Relaxed point defects in Hg2Cd2ZnSe5 (I-4m2)

Each is one defect in a periodic cell, named by the atoms that it adds and removes. Nearby atoms may have rearranged, and its site needn't be the most stable one. Unless it was free, the lattice is the bulk crystal's, which may come from another functional.

One interstitial Ag atom (AgCd10Hg10Se25Zn5), relaxed in r2SCAN+rVV10 with the lattice free:
51
Lattice="8.489 4.2449 -0.0001 4.2445 -8.4899 0.0001 -19.1001 6.3677 -15.3578" pbc="T T T"
Zn -14.846 2.113 -15.342
Zn -10.603 2.118 -15.332
Zn -6.35 2.115 -15.333
Zn -14.841 6.364 -15.342
Zn -10.599 6.36 -15.338
Se -14.844 4.238 -14.062
Se -10.596 -0.005 -14.048
Se -10.609 4.239 -14.042
Se -6.357 4.237 -14.048
Se -10.589 8.483 -14.043
Cd -12.721 -0.009 -12.488
Cd -8.472 -0.007 -12.478
Cd -12.735 4.249 -12.477
Cd -8.481 4.239 -12.478
Cd -8.465 8.475 -12.477
Se -8.453 -2.127 -10.908
Se -8.478 2.116 -10.915
Se -4.07 2.118 -10.921
Se -8.495 6.36 -10.91
Se -4.393 6.358 -10.924
Hg -6.187 2.085 -9.46
Hg -10.767 2.156 -9.459
Hg -6.35 -2.134 -9.268
Hg -2.242 -2.17 -9.183
Hg -1.969 2.161 -9.182
Se -6.427 0.009 -7.674
Se -2.116 -0.004 -7.658
Se 2.202 -0.024 -7.666
Ag -8.476 2.117 -7.645
Se -6.375 4.172 -7.648
Se -2.094 4.31 -7.647
Hg 0.011 -4.249 -6.053
Hg 0.048 -0.146 -6.135
Hg -4.285 0.134 -6.132
Hg -0.023 4.057 -5.856
Hg 4.29 0.169 -5.849
Se 0.014 -2.151 -4.408
Se 4.257 -2.133 -4.406
Se 0.013 1.947 -4.389
Se -4.234 2.141 -4.408
Se 4.255 2.284 -4.39
Cd 2.123 -6.387 -2.837
Cd 2.136 -2.134 -2.841
Cd 6.378 -2.125 -2.84
Cd 2.135 2.115 -2.824
Cd 6.391 2.129 -2.837
Se 2.133 -4.261 -1.274
Se 6.376 -4.248 -1.268
Se 2.137 -0.011 -1.268
Se 6.38 0.003 -1.274
Se 6.379 4.239 -1.252
